Relaxed point defects in NOFSr3 (Imm2)

Each is one defect in a periodic cell, named by the atoms that it adds and removes. Nearby atoms may have rearranged, and its site needn't be the most stable one. Unless it was free, the lattice is the bulk crystal's, which may come from another functional.

One interstitial Sr atom (F9N9O9Sr28, charge +2), loosely relaxed in r2SCAN:
55
Lattice="5.5826 7.8574 5.6036 -5.5826 7.8574 5.6036 5.5826 -7.8574 5.6036" pbc="T T T"
O 3.72 0.005 3.738
O 0.026 0.044 3.754
Sr 3.718 -2.642 3.892
Sr -0.006 2.586 3.875
Sr -1.857 5.209 5.362
Sr 1.843 -0.056 5.47
Sr 1.173 5.406 5.47
N -1.865 2.647 5.618
N 1.931 2.823 5.636
N 5.516 2.822 5.633
N -1.863 7.783 5.624
N 1.852 7.768 5.635
N 5.59 7.763 5.634
Sr 3.726 4.443 5.682
Sr 3.718 -2.652 7.368
F 0.055 0.032 7.447
F 3.725 -0.034 7.447
F 7.383 0.031 7.447
Sr -0.034 2.605 7.448
Sr 3.72 7.837 7.442
F -3.586 5.233 7.529
F -0.135 5.238 7.523
Sr -3.714 7.859 7.47
Sr -0.008 7.859 7.467
F -3.71 10.43 7.468
F -0.011 10.431 7.463
F 3.725 10.434 7.46
Sr 3.721 2.384 7.667
F 3.723 5.327 7.85
O 1.983 -2.612 9.2
O 5.46 -2.605 9.194
O 1.871 2.563 9.343
O 5.567 2.566 9.347
Sr -1.859 10.277 9.295
O 1.83 7.9 9.355
Sr 9.304 -0.088 9.517
Sr 1.871 0.051 9.465
Sr 5.57 0.055 9.466
Sr 1.857 5.222 9.532
Sr 5.589 5.222 9.526
Sr 1.862 10.442 9.474
Sr -0.022 2.607 11.05
Sr 7.463 2.607 11.047
Sr 3.717 2.645 11.11
Sr 0.015 7.802 11.073
Sr 3.717 7.829 11.06
Sr 0.695 13.262 11.081
N 0 5.237 11.199
N 3.727 5.216 11.239
N 7.435 5.238 11.204
Sr 1.857 5.237 13.017
Sr 5.585 5.236 13.032
Sr 1.888 10.46 13.057
O 3.712 5.251 14.745
O 3.721 10.431 14.919

F in place of one O atom (F10N9O8Sr27, charge +1), relaxed in r2SCAN:
54
Lattice="5.5826 7.8574 5.6036 -5.5826 7.8574 5.6036 5.5826 -7.8574 5.6036" pbc="T T T"
N 0 0.002 0.081
O 3.699 0.002 3.728
O 0 5.231 3.735
F 0.002 0.002 3.763
Sr 3.729 -2.626 3.894
Sr 3.728 2.629 3.89
Sr 0.002 2.703 3.897
Sr -1.87 5.24 5.448
Sr 1.868 5.241 5.447
Sr 1.936 -0.001 5.52
N 1.843 -2.593 5.606
N 5.585 -2.614 5.641
N 1.846 2.593 5.605
N 5.581 2.614 5.642
N -1.859 7.858 5.631
N 1.86 7.858 5.631
Sr 3.721 -2.626 7.421
Sr 0.001 2.623 7.423
Sr 3.719 2.628 7.426
Sr -3.645 7.858 7.377
Sr 0 7.859 7.428
Sr 3.645 7.859 7.376
F 0 0.001 7.469
F 3.692 0.001 7.453
F 0 5.245 7.465
F -3.717 5.253 7.473
F 3.714 5.252 7.469
F -3.718 10.464 7.469
F 3.715 10.466 7.469
O 1.864 -2.61 9.328
O 1.863 2.61 9.33
O 5.585 2.631 9.342
O 1.887 7.856 9.331
Sr 1.853 0.002 9.499
Sr 5.584 0.002 9.496
Sr 9.313 0.002 9.499
Sr 1.857 5.232 9.495
Sr 5.581 5.159 9.503
Sr 1.855 10.485 9.497
Sr -0.003 2.618 11.049
Sr 0.001 7.857 11.041
Sr 3.713 2.617 11.051
Sr 7.453 2.616 11.053
Sr 3.645 7.856 11.122
Sr -0.001 13.098 11.051
N 3.737 5.264 11.211
N 3.74 10.449 11.209
Sr 1.865 5.231 13.029
Sr 5.58 5.236 13.027
Sr 1.862 10.485 13.024
F 5.583 2.614 13.068
F 1.89 7.857 13.059
O 3.721 5.249 14.934
O 3.72 10.468 14.931

F in place of one N atom (F10N8O9Sr27, charge +2), relaxed in r2SCAN:
54
Lattice="5.5826 7.8574 5.6036 -5.5826 7.8574 5.6036 5.5826 -7.8574 5.6036" pbc="T T T"
F 0.003 -0.001 0.007
F -1.794 2.554 1.828
F 1.806 2.562 1.827
O 0.001 -0.002 3.625
Sr 3.721 -2.628 3.893
Sr 0.006 2.627 3.903
Sr 3.72 2.626 3.892
Sr 1.847 -0.005 5.446
Sr -1.853 5.226 5.448
Sr 1.855 5.225 5.449
N 5.586 -2.652 5.616
N 1.878 -2.615 5.633
N 1.88 2.605 5.631
N 5.585 2.643 5.618
N 1.94 7.849 5.633
N -1.931 7.854 5.631
Sr 3.724 -2.628 7.427
Sr 0.002 2.629 7.423
Sr 3.722 2.623 7.426
F 3.783 5.289 7.435
F 7.387 5.287 7.438
Sr 0.005 7.856 7.416
F 0.004 0.001 7.535
F 3.706 0.002 7.522
F 7.469 -0.001 7.521
F 0 5.255 7.459
Sr -3.608 7.855 7.524
Sr 3.614 7.851 7.524
F 0.007 10.455 7.455
O 5.586 -2.603 9.329
O 5.587 2.6 9.326
O -1.864 7.854 9.292
O 1.872 7.856 9.292
O 1.823 -2.558 9.373
Sr 1.949 -0.001 9.423
Sr 9.222 0.002 9.423
O -1.816 2.563 9.365
O 1.827 2.559 9.367
Sr 5.589 0 9.505
Sr 1.872 5.231 9.497
Sr 5.586 5.231 9.508
Sr 1.868 10.485 9.497
Sr 0.003 7.852 11.03
Sr 3.731 2.622 11.053
Sr 7.443 2.619 11.05
Sr 0.003 2.717 11.064
Sr 3.739 7.85 11.051
Sr 0.004 12.991 11.068
N 3.711 5.242 11.238
N 3.71 10.462 11.232
Sr 1.865 5.231 13.03
Sr 5.586 5.227 13.032
Sr 1.866 10.478 13.03
O 3.763 5.297 14.977

F in place of one Sr atom (F10N9O9Sr26, charge -1), loosely relaxed in r2SCAN:
54
Lattice="5.5826 7.8574 5.6036 -5.5826 7.8574 5.6036 5.5826 -7.8574 5.6036" pbc="T T T"
Sr 3.727 2.635 3.77
Sr 3.687 -2.563 3.897
F -0.001 1.931 5.249
Sr 1.742 0.154 5.288
Sr -1.814 5.179 5.331
Sr 1.813 5.185 5.335
N 1.875 -2.595 5.627
N 5.58 2.655 5.615
N -1.877 7.838 5.619
N 1.878 7.84 5.619
N 2.319 2.647 5.746
F -0.004 5.166 7.341
Sr 3.761 -2.618 7.408
Sr 0.008 2.63 7.433
Sr 0.002 7.794 7.38
Sr -3.775 7.877 7.399
Sr 3.772 7.879 7.404
F -0.003 0.034 7.469
F 3.798 0.021 7.506
F 7.37 0.022 7.499
F 3.751 5.228 7.476
F 7.417 5.227 7.48
Sr 3.789 2.626 7.587
Sr 7.373 2.627 7.586
O 5.582 7.524 9.134
O 5.584 -2.421 9.264
O -1.835 2.633 9.311
O 1.837 2.631 9.313
O -1.852 7.902 9.286
O 1.848 7.897 9.291
O 5.579 2.587 9.38
Sr 1.857 10.491 9.376
Sr 1.878 -0.013 9.476
Sr 5.585 -0.005 9.5
Sr 9.287 -0.013 9.473
Sr 5.585 5.184 9.498
Sr 1.898 5.289 9.494
Sr 3.838 8.019 10.891
N -0.002 0.014 11.146
Sr 0.001 2.635 11.085
Sr 3.702 2.632 11.088
Sr 7.461 2.629 11.083
Sr -0.005 7.876 11.055
Sr 0.005 13.107 11.051
N 0.004 5.265 11.165
N 3.706 5.262 11.223
N 3.26 10.505 11.351
F 9.147 2.636 12.943
F 2.018 2.632 12.95
F 5.583 2.609 13.034
Sr 1.827 5.238 13.015
Sr 5.577 5.309 12.986
O 3.734 5.236 14.898
O 7.435 5.238 14.888

F in place of one Sr atom (F10N9O9Sr26, charge -3), loosely relaxed in r2SCAN:
54
Lattice="5.5826 7.8574 5.6036 -5.5826 7.8574 5.6036 5.5826 -7.8574 5.6036" pbc="T T T"
Sr 1.724 0.255 1.887
F 0.002 2.052 2.069
O 3.711 0.017 3.78
O -3.704 5.229 3.775
O 3.705 5.23 3.775
Sr 3.679 -2.575 3.913
Sr 3.687 2.623 4.016
Sr 1.775 0.074 5.405
Sr -1.79 5.164 5.416
Sr 1.791 5.164 5.419
N 1.874 -2.585 5.675
N 5.584 2.599 5.698
N -1.863 7.857 5.679
N 1.863 7.858 5.676
N 2.009 2.627 5.856
Sr -0.003 2.619 7.332
F -0.002 0.003 7.428
F -0.001 5.239 7.447
Sr 3.77 -2.743 7.48
Sr 7.393 -2.747 7.479
F 3.778 -0.032 7.52
F 7.386 -0.034 7.522
Sr 3.745 2.615 7.516
Sr 7.422 2.614 7.519
F 3.778 5.232 7.537
F 7.391 5.233 7.536
Sr 0.002 7.873 7.464
Sr 3.858 8.114 7.49
F 0 10.483 7.479
O 5.584 -2.364 9.313
O 5.579 7.557 9.346
O 1.897 2.63 9.392
O 5.58 2.61 9.389
O 9.267 2.633 9.396
O 1.869 7.872 9.385
Sr 1.903 -0.04 9.524
Sr 5.582 0.029 9.533
Sr 9.267 -0.039 9.525
Sr 5.583 5.202 9.529
Sr 1.905 5.282 9.519
Sr 1.898 10.479 9.618
Sr -0.001 2.626 10.984
Sr 3.804 7.93 11.009
Sr 3.754 2.622 11.071
Sr 7.404 2.621 11.069
Sr -0.001 7.849 11.118
Sr 0 13.109 11.134
N 0 5.232 11.195
N 3.711 5.273 11.28
N 3.577 10.484 11.455
F 2.474 2.707 13.076
F 8.696 2.708 13.072
Sr 5.582 5.235 13.066
N 5.584 7.784 16.7

F in place of one Sr atom (F10N9O9Sr26, charge -2, atomic moments summing to 0.7 μB), relaxed in r2SCAN:
54
Lattice="5.5826 7.8574 5.6036 -5.5826 7.8574 5.6036 5.5826 -7.8574 5.6036" pbc="T T T"
Sr 1.722 0.247 1.893
F 0.001 2.044 2.1
O 3.707 0.035 3.786
O -3.704 5.217 3.779
O 3.705 5.215 3.781
Sr 3.689 -2.573 3.917
Sr 3.706 2.626 3.967
Sr 1.776 0.025 5.413
Sr -1.794 5.217 5.425
Sr 1.792 5.224 5.424
N 1.867 -2.591 5.666
N 5.58 2.602 5.692
N -1.862 7.861 5.669
N 1.861 7.861 5.671
N 1.968 2.626 5.864
F -0.001 0.008 7.441
Sr 3.767 -2.734 7.48
Sr 7.396 -2.733 7.48
F 3.752 -0.003 7.506
F 7.41 -0.002 7.504
Sr -0.002 2.619 7.48
Sr 3.735 2.613 7.512
Sr 7.433 2.614 7.509
F -0.001 5.237 7.458
F 3.754 5.202 7.517
F 7.417 5.206 7.517
Sr -0.003 7.875 7.451
Sr 3.862 8.104 7.498
F 0.001 10.486 7.519
O 5.582 -2.366 9.322
O 5.582 2.605 9.315
O 1.891 2.629 9.376
O 9.276 2.631 9.375
O 5.582 7.54 9.361
O 1.872 7.89 9.389
Sr 1.889 -0.041 9.526
Sr 5.584 0.023 9.519
Sr 9.276 -0.04 9.526
Sr 5.582 5.196 9.513
Sr 1.896 5.285 9.522
Sr 1.883 10.483 9.576
Sr -0.001 2.621 11.031
Sr 3.803 7.885 11.015
Sr 3.761 2.622 11.063
Sr 7.403 2.623 11.061
Sr 0 7.842 11.123
Sr 0.001 13.115 11.139
N 0.001 5.231 11.204
N 3.715 5.266 11.272
N 3.621 10.481 11.468
F 2.464 2.709 13.052
F 8.701 2.708 13.052
Sr 5.582 5.236 13.055
N 5.582 7.788 16.715

O in place of one F atom (F8N9O10Sr27, charge -1), relaxed in r2SCAN:
54
Lattice="5.5826 7.8574 5.6036 -5.5826 7.8574 5.6036 5.5826 -7.8574 5.6036" pbc="T T T"
N 0.002 -0.001 0.055
O 3.716 -5.221 3.736
O 0.003 -0.002 3.725
O 3.717 5.22 3.735
Sr 3.724 -2.608 3.896
Sr 0.002 2.616 3.901
Sr 3.724 2.606 3.896
Sr -1.857 5.238 5.445
Sr 1.859 5.238 5.445
Sr 1.801 -0.006 5.525
N 1.881 -2.648 5.607
N 5.585 -2.624 5.642
N 1.88 2.638 5.609
N 5.585 2.619 5.642
N -1.857 7.854 5.63
N 1.862 7.854 5.629
Sr 3.718 -2.624 7.42
Sr 0.002 2.521 7.429
Sr 3.719 2.621 7.42
Sr -3.718 7.855 7.429
Sr 0.002 7.856 7.421
Sr 3.722 7.855 7.429
F 3.725 -5.238 7.466
O 0.002 -0.001 7.47
F 3.75 -0.002 7.471
F 7.418 0.001 7.469
F 3.725 5.235 7.466
F 0 5.257 7.474
F 0.002 10.456 7.471
O 5.586 -2.623 9.321
O 1.872 2.634 9.34
O 5.586 2.618 9.322
O -1.841 7.855 9.332
O 1.847 7.855 9.332
O 1.871 13.076 9.338
Sr 1.802 0.001 9.439
Sr 9.369 0.001 9.439
Sr 5.585 -0.001 9.507
Sr 1.864 5.249 9.499
Sr 5.585 5.24 9.504
Sr 1.864 10.464 9.498
Sr 0.001 2.62 11.041
Sr 3.725 2.612 11.048
Sr 7.443 2.612 11.049
Sr 0.001 7.854 11.049
Sr 0.001 13.09 11.042
Sr 3.785 7.852 11.129
N 3.706 5.21 11.211
N 3.706 10.496 11.213
Sr 1.868 5.234 13.023
Sr 5.585 5.335 13.029
Sr 1.867 10.479 13.024
F 1.859 2.62 13.07
F 1.86 13.093 13.069

O in place of one N atom (F9N8O10Sr27, charge +1), relaxed in r2SCAN:
54
Lattice="5.5826 7.8574 5.6036 -5.5826 7.8574 5.6036 5.5826 -7.8574 5.6036" pbc="T T T"
O 0.004 -0.001 0.023
F -1.814 2.579 1.841
Sr 3.725 -2.631 3.895
Sr 0.006 2.623 3.901
Sr 3.722 2.624 3.893
Sr 1.857 -0.001 5.441
Sr -1.853 5.234 5.448
Sr 1.856 5.232 5.447
N 1.871 -2.618 5.632
N 5.587 -2.637 5.622
N 1.872 2.615 5.631
N 5.584 2.635 5.622
N -1.898 7.858 5.629
N 1.906 7.854 5.63
F 7.406 -5.274 7.442
Sr 3.725 -2.62 7.424
Sr 0.004 2.621 7.424
Sr 3.723 2.614 7.426
F 3.763 5.267 7.448
F 7.405 5.267 7.45
Sr 0.005 7.854 7.42
Sr 3.693 7.853 7.45
F 0.004 -0.001 7.512
F 3.706 -0.001 7.498
F 7.468 -0.003 7.498
F 0.002 5.245 7.463
Sr -3.686 7.854 7.451
F 0.005 10.464 7.462
O 5.585 -2.614 9.33
O 5.588 2.605 9.33
O -1.869 7.852 9.303
O 1.878 7.853 9.303
O 5.585 7.851 9.276
O 1.84 -2.585 9.358
O -1.833 2.582 9.353
O 1.842 2.58 9.356
Sr 1.876 -0.004 9.492
Sr 5.588 -0.004 9.499
Sr 9.297 -0.002 9.491
Sr 1.868 5.227 9.497
Sr 5.585 5.227 9.507
Sr 1.865 10.481 9.499
Sr 7.442 2.62 11.05
Sr 0.003 7.856 11.034
Sr 3.73 7.856 11.046
Sr 0.002 2.649 11.061
Sr 3.732 2.624 11.05
Sr 0.004 13.064 11.066
N 3.718 5.24 11.236
N 3.719 10.473 11.232
Sr 1.866 5.237 13.03
Sr 5.585 5.231 13.029
Sr 1.865 10.47 13.028
O 3.749 5.271 14.964

O in place of one Sr atom (F9N9O10Sr26, charge -2), loosely relaxed in r2SCAN:
54
Lattice="5.5826 7.8574 5.6036 -5.5826 7.8574 5.6036 5.5826 -7.8574 5.6036" pbc="T T T"
O -0.008 0.029 3.72
Sr 3.783 -2.702 3.941
Sr 3.706 2.627 3.872
Sr -0.007 2.657 3.854
Sr 1.873 -0.002 5.425
Sr -1.912 5.279 5.421
Sr 1.899 5.276 5.421
N 1.846 -2.595 5.613
N -1.852 2.636 5.585
N 1.836 2.634 5.585
N 5.576 -2.369 5.664
N 5.573 7.358 5.692
O 5.572 -6.891 5.803
Sr 3.746 -2.638 7.402
Sr 3.709 2.623 7.394
Sr -0.007 7.883 7.405
Sr -3.779 7.956 7.398
Sr 3.76 7.956 7.4
F -0.006 0.043 7.54
F 3.633 0.017 7.495
Sr -0.01 2.659 7.477
F -3.682 5.224 7.465
F 3.661 5.228 7.47
F -0.006 5.27 7.487
F -3.502 10.525 7.589
F 3.486 10.526 7.584
O 2.024 2.654 9.134
O 5.576 -2.578 9.345
O 5.576 2.643 9.334
O -1.897 7.876 9.274
O 1.883 7.873 9.277
Sr 5.577 0.047 9.477
Sr 1.788 5.152 9.549
Sr 5.576 5.246 9.474
Sr 1.864 10.481 9.474
Sr 1.751 0.167 9.601
Sr 9.398 0.165 9.598
Sr 7.523 2.65 11.03
Sr 3.629 2.652 11.031
Sr -0.009 7.89 10.996
Sr 3.694 7.858 11.028
Sr -0.009 12.968 11.017
N 3.705 0.034 11.213
N 7.447 0.032 11.213
N 3.726 5.265 11.22
N -0.006 10.441 11.196
Sr 1.823 5.217 13.005
Sr 5.578 5.264 13.026
Sr 1.858 10.477 13
F 5.573 2.637 13.064
F 1.939 7.872 13.102
O 3.543 10.512 14.736
O 3.713 5.229 14.9
O 7.439 5.226 14.905

O in place of one Sr atom (F9N9O10Sr26, charge -4), relaxed in r2SCAN:
54
Lattice="5.5826 7.8574 5.6036 -5.5826 7.8574 5.6036 5.5826 -7.8574 5.6036" pbc="T T T"
Sr 1.782 0.338 1.812
O 1.747 2.394 3.172
O -3.716 5.233 3.766
Sr 3.895 2.681 3.934
Sr 3.575 -2.46 3.961
Sr 1.47 0.856 4.929
Sr 1.767 5.057 5.327
Sr 5.334 -5.263 5.386
Sr -1.789 5.155 5.409
N 5.482 -2.656 5.61
N 5.677 2.594 5.698
N -1.859 7.832 5.656
N 1.819 7.792 5.692
N 1.962 2.835 6.162
Sr 3.69 -2.603 7.451
F 7.393 0.048 7.537
Sr 3.79 2.628 7.544
Sr 7.445 2.631 7.501
Sr -0.028 2.661 7.493
F -0.155 5.25 7.505
F 3.879 5.245 7.547
F 7.393 5.246 7.545
Sr -0.035 7.793 7.476
Sr 3.704 7.847 7.454
F -0.003 10.457 7.51
Sr 7.271 -3.193 7.582
F 3.855 -0.002 7.609
O 5.509 -2.408 9.279
O 1.856 2.587 9.311
O 9.167 2.582 9.343
O 5.317 7.574 9.27
O 5.641 2.602 9.377
O 1.813 7.819 9.39
O -1.803 7.89 9.392
O -1.804 13.078 9.389
Sr 9.21 -0.093 9.494
Sr 5.602 -0.008 9.516
Sr 1.858 0.059 9.518
Sr 1.84 5.151 9.604
Sr 5.591 5.241 9.562
Sr 1.997 10.448 9.575
Sr 3.844 2.595 11.024
Sr 7.406 2.587 11.108
Sr 3.677 7.84 11.089
Sr 0.049 13.109 11.145
N 11.082 -0.027 11.165
Sr -0.028 7.835 11.156
N 7.404 5.098 11.3
N 3.712 5.175 11.313
N 3.625 10.432 11.408
F 1.789 2.576 11.971
F 9.113 2.602 12.97
Sr 5.572 5.321 13.038
F 5.426 7.888 13.117

O in place of one Sr atom (F9N9O10Sr26, charge -3, atomic moments summing to 0.8 μB), relaxed in r2SCAN:
54
Lattice="5.5826 7.8574 5.6036 -5.5826 7.8574 5.6036 5.5826 -7.8574 5.6036" pbc="T T T"
Sr 1.708 0.374 1.953
O 1.605 2.271 3.658
O 3.735 5.226 3.749
Sr 3.625 -2.532 3.915
Sr 3.837 2.642 3.881
Sr 1.661 0.388 5.173
Sr 1.694 4.988 5.226
Sr -1.842 5.192 5.416
N 5.529 -2.616 5.592
N 1.828 7.774 5.643
N 5.628 2.618 5.703
N -1.883 7.88 5.675
N 2.015 2.679 6.103
Sr 3.702 -2.621 7.44
Sr -0.109 2.625 7.45
F -0.082 5.212 7.434
Sr -0.036 7.796 7.434
Sr 3.702 7.855 7.439
Sr 7.326 -2.858 7.462
F 3.784 0.019 7.543
F 7.384 -0.038 7.522
Sr 3.834 2.618 7.529
Sr 7.427 2.61 7.505
F 3.796 5.21 7.536
F 7.384 5.214 7.521
F -0.016 10.473 7.476
O 5.412 7.539 9.244
O 5.468 -2.366 9.255
O 1.848 2.624 9.337
O 5.61 2.598 9.374
O 9.229 2.603 9.362
O -1.789 7.834 9.361
O 1.837 7.865 9.353
O 1.837 13.103 9.363
Sr 9.225 -0.07 9.511
Sr 5.567 0.015 9.521
Sr 1.854 5.226 9.525
Sr 5.584 5.205 9.521
Sr 1.857 0.026 9.555
Sr 1.973 10.478 9.56
Sr -0.104 2.625 11.008
Sr 3.761 2.62 11.02
Sr 3.742 7.895 11.001
Sr 7.422 2.596 11.1
Sr -0.012 7.848 11.105
Sr 0.003 13.114 11.126
N 11.099 0.013 11.191
N 3.69 5.243 11.282
N 7.413 5.178 11.256
N 3.587 10.481 11.43
F 1.859 2.696 12.344
F 9.094 2.614 12.966
Sr 5.576 5.308 13.025
F 5.516 7.895 13.02

N in place of one F atom (F8N10O9Sr27, charge -2), relaxed in r2SCAN:
54
Lattice="5.5826 7.8574 5.6036 -5.5826 7.8574 5.6036 5.5826 -7.8574 5.6036" pbc="T T T"
N 0.002 0 0.096
O 3.701 -5.195 3.748
O 0.003 -0.004 3.709
O 3.702 5.194 3.746
Sr 3.727 -2.605 3.894
Sr 0.002 2.61 3.912
Sr 3.727 2.603 3.892
Sr -1.857 5.24 5.443
Sr 1.857 5.241 5.441
Sr 1.783 -0.007 5.566
N -1.895 2.667 5.586
N 1.9 2.666 5.586
N -1.845 7.853 5.636
N 1.85 7.853 5.636
N 5.586 -2.63 5.654
N 5.585 2.626 5.653
Sr 3.709 -2.621 7.415
Sr 0.001 2.516 7.434
Sr 3.71 2.616 7.417
Sr -3.714 7.855 7.434
Sr 0.001 7.856 7.424
Sr 3.717 7.857 7.435
F 3.724 -5.234 7.467
N 0.002 -0.001 7.478
F 3.795 -0.004 7.473
F 7.373 0.001 7.471
F 3.726 5.231 7.464
F 0 5.282 7.471
F 0.005 10.432 7.467
O 5.584 -2.621 9.311
O 5.586 2.616 9.31
O -1.815 7.854 9.324
O 1.82 7.858 9.323
O 1.889 13.05 9.347
Sr 1.779 0.001 9.414
O 1.884 2.664 9.354
Sr 5.585 0 9.51
Sr 5.585 5.245 9.516
Sr 1.86 5.255 9.497
Sr 1.862 10.462 9.497
Sr -0.002 2.614 11.026
Sr 3.728 2.608 11.046
Sr 7.441 2.608 11.047
Sr 0.003 13.097 11.023
Sr 0.001 7.854 11.055
N 3.687 5.18 11.187
N 7.483 5.18 11.187
Sr 3.803 7.852 11.171
Sr 1.877 5.238 13.02
Sr 5.585 5.339 13.033
Sr 1.878 10.475 13.019
F 1.86 2.624 13.069
F 1.86 13.089 13.069
Sr 3.808 7.859 15.019

N in place of one F atom (F8N10O9Sr27, charge -1, atomic moments summing to 0.7 μB), relaxed in r2SCAN:
54
Lattice="5.5826 7.8574 5.6036 -5.5826 7.8574 5.6036 5.5826 -7.8574 5.6036" pbc="T T T"
N 0.002 0.003 0.093
O 3.703 -5.196 3.749
O 3.702 5.189 3.748
Sr 3.736 -2.611 3.887
Sr 0.001 2.609 3.904
Sr 3.736 2.603 3.887
Sr 1.864 5.244 5.45
Sr 1.791 -0.002 5.55
Sr -1.861 5.244 5.452
N -1.892 2.677 5.587
N 1.896 2.676 5.588
N -1.844 7.858 5.625
N 1.847 7.858 5.626
N 5.586 -2.621 5.654
N 5.584 2.625 5.654
Sr 3.722 -2.622 7.431
Sr 0 2.525 7.45
Sr 3.722 2.618 7.433
Sr -3.724 7.855 7.438
Sr -0.001 7.855 7.441
Sr 3.73 7.855 7.439
F 3.791 -0.004 7.467
F 7.376 0.001 7.466
F -3.714 5.235 7.469
F 3.718 5.235 7.467
F 0 5.282 7.457
F 0.004 10.428 7.451
O 5.585 -2.622 9.325
O 5.585 2.612 9.325
O -1.819 7.851 9.309
O 1.824 7.852 9.308
O 5.586 7.851 9.302
O 1.889 13.047 9.35
Sr 1.783 -0.003 9.42
O 1.884 2.661 9.353
Sr 5.583 -0.004 9.491
Sr 1.854 5.247 9.493
Sr 5.583 5.241 9.507
Sr 1.852 10.461 9.493
Sr 0.001 2.619 11.038
Sr 0.001 7.858 11.045
Sr 0.002 13.099 11.036
Sr 3.72 2.614 11.054
Sr 7.447 2.613 11.054
N 3.692 5.178 11.189
N 7.477 5.178 11.19
Sr 3.795 7.856 11.155
Sr 1.866 5.236 13.035
N 5.583 7.855 13.039
Sr 1.866 10.476 13.034
F 1.869 2.619 13.073
F 9.299 2.619 13.074
Sr 5.583 5.328 13.054
Sr 3.806 7.854 15.021

N in place of one O atom (F9N10O8Sr27, charge -1), relaxed in r2SCAN:
54
Lattice="5.5826 7.8574 5.6036 -5.5826 7.8574 5.6036 5.5826 -7.8574 5.6036" pbc="T T T"
Sr 1.829 0.001 1.836
N 0 0.003 3.707
Sr 3.716 -2.61 3.902
Sr 0.001 2.593 3.902
Sr 3.714 2.615 3.902
Sr 1.844 -0.003 5.428
Sr -1.86 5.241 5.447
Sr 1.858 5.241 5.447
N 5.584 -2.626 5.624
N 5.582 2.622 5.625
N -1.851 7.858 5.615
N 1.853 7.856 5.616
N -1.881 2.652 5.658
N 1.882 2.651 5.659
Sr 3.724 -2.618 7.427
Sr -0.001 2.618 7.422
Sr 3.724 2.622 7.429
F 3.709 5.215 7.449
Sr 0 7.859 7.422
Sr 3.753 7.858 7.441
F 3.703 -5.212 7.454
F 0.001 0.003 7.492
F 3.758 0.002 7.488
F 7.409 0.003 7.487
F 0.001 5.239 7.474
F -0.001 10.48 7.473
O 5.583 -2.599 9.327
O -1.859 2.627 9.336
O 1.859 2.627 9.334
O 5.584 2.601 9.326
O -1.818 7.858 9.33
O 1.82 7.859 9.329
Sr 1.867 0.003 9.494
Sr 5.585 0.002 9.495
Sr 9.298 0.003 9.492
Sr 1.87 5.247 9.506
Sr 5.581 5.27 9.506
Sr 1.869 10.472 9.506
Sr 3.723 2.615 11.05
Sr 3.734 7.855 11.032
Sr 0 2.613 11.052
Sr 7.44 2.614 11.051
Sr 0 7.855 11.056
Sr -0.003 13.098 11.05
N 3.701 5.205 11.262
N 7.466 5.204 11.259
Sr 1.859 5.24 13.03
Sr 5.583 5.245 13.022
Sr 1.86 10.477 13.031
F 1.875 2.645 13.058
F 1.874 13.071 13.057
O 3.723 5.233 14.935
O 7.443 5.234 14.937
N 5.582 7.855 16.775

N in place of one Sr atom (F9N10O9Sr26, charge +1), loosely relaxed in r2SCAN:
54
Lattice="5.5826 7.8574 5.6036 -5.5826 7.8574 5.6036 5.5826 -7.8574 5.6036" pbc="T T T"
O 3.641 0.115 3.77
O 3.682 5.149 3.757
O -3.641 5.157 3.758
Sr 3.683 -2.541 3.915
Sr 1.626 0.039 5.295
N -0.249 2.101 5.346
Sr -1.704 5.295 5.356
Sr 1.762 5.266 5.353
N 1.839 -2.569 5.635
N 0.88 2.748 5.553
N 1.849 7.83 5.615
N -1.817 7.856 5.625
Sr 5.58 -5.232 5.674
N -1.452 2.597 5.716
F 3.632 5.117 7.331
Sr 3.754 -2.588 7.423
F 3.686 0.107 7.381
F -3.624 5.143 7.353
Sr -3.739 7.844 7.396
Sr 0.035 7.841 7.412
Sr 3.77 7.841 7.394
F 0.026 0.04 7.522
Sr 3.867 2.611 7.483
F 0.008 5.285 7.559
F 0.04 10.48 7.564
Sr -0.006 2.727 7.881
O 5.583 7.46 9.099
O 5.599 -2.326 9.21
O 5.627 2.599 9.161
O 1.98 2.631 9.267
O 9.219 2.633 9.316
O 1.914 7.927 9.342
Sr -1.817 10.482 9.338
Sr 1.944 10.467 9.415
Sr 1.904 -0.014 9.481
Sr 9.3 -0.02 9.486
Sr 5.614 0.064 9.454
Sr 5.614 5.129 9.47
Sr 1.9 5.273 9.509
Sr 3.858 7.805 10.921
Sr 3.721 2.618 11.05
Sr -0.003 7.869 11.031
Sr 0.027 13.092 11.032
N 0.013 0.039 11.137
Sr 7.462 2.621 11.053
N 0.005 5.209 11.161
N 3.758 5.231 11.239
N 0.005 10.481 11.169
F 2.034 2.615 12.929
F 9.149 2.622 12.94
Sr 1.843 5.233 13.024
Sr 5.601 5.279 13.017
F 1.924 7.922 12.978
Sr 1.915 10.462 13.002

N in place of one Sr atom (F9N10O9Sr26, charge +3), loosely relaxed in r2SCAN:
54
Lattice="5.5826 7.8574 5.6036 -5.5826 7.8574 5.6036 5.5826 -7.8574 5.6036" pbc="T T T"
Sr 1.811 0.02 1.882
O 3.675 0.061 3.781
Sr 3.738 2.609 3.771
O 3.682 5.156 3.774
Sr 3.709 -2.613 3.929
N -0.009 2.609 5.14
N -1.199 2.611 5.233
N 1.181 2.606 5.189
Sr 1.806 -0.169 5.424
Sr -1.829 5.385 5.422
Sr 1.814 5.385 5.419
N 5.577 -7.835 5.6
N 5.578 -2.668 5.601
N 5.576 2.607 5.609
Sr 5.575 -5.252 5.711
N -1.851 7.845 5.653
N 1.842 7.845 5.652
F -0.003 0.149 7.375
F 3.619 0.086 7.404
F -3.634 5.126 7.404
F 0 5.075 7.373
F 3.625 5.123 7.397
Sr 3.757 -2.661 7.487
Sr 7.393 -2.662 7.489
Sr 3.84 2.604 7.525
Sr 7.314 2.606 7.52
Sr -0.005 7.832 7.458
Sr 3.759 7.876 7.486
F -0.005 10.47 7.567
Sr -0.008 2.609 7.87
O 1.905 2.609 9.238
O 5.579 2.607 9.219
O 5.576 -2.385 9.342
O 5.576 7.592 9.337
O 1.89 7.924 9.387
Sr 1.828 10.47 9.373
O 1.888 13.014 9.38
Sr 1.87 -0.027 9.536
Sr 5.578 0.039 9.497
Sr 9.284 -0.027 9.536
Sr 1.864 5.246 9.531
Sr 5.575 5.177 9.502
Sr 3.762 7.686 11.026
Sr 3.694 2.606 11.081
Sr 7.456 2.607 11.082
Sr -0.009 7.833 11.069
Sr -0.007 13.094 11.072
N 3.722 5.227 11.255
N 7.431 5.227 11.252
F 2.018 2.61 12.98
F 9.131 2.61 12.977
F 1.952 7.945 13.004
Sr 5.578 5.246 13.051
O 3.66 10.466 14.839
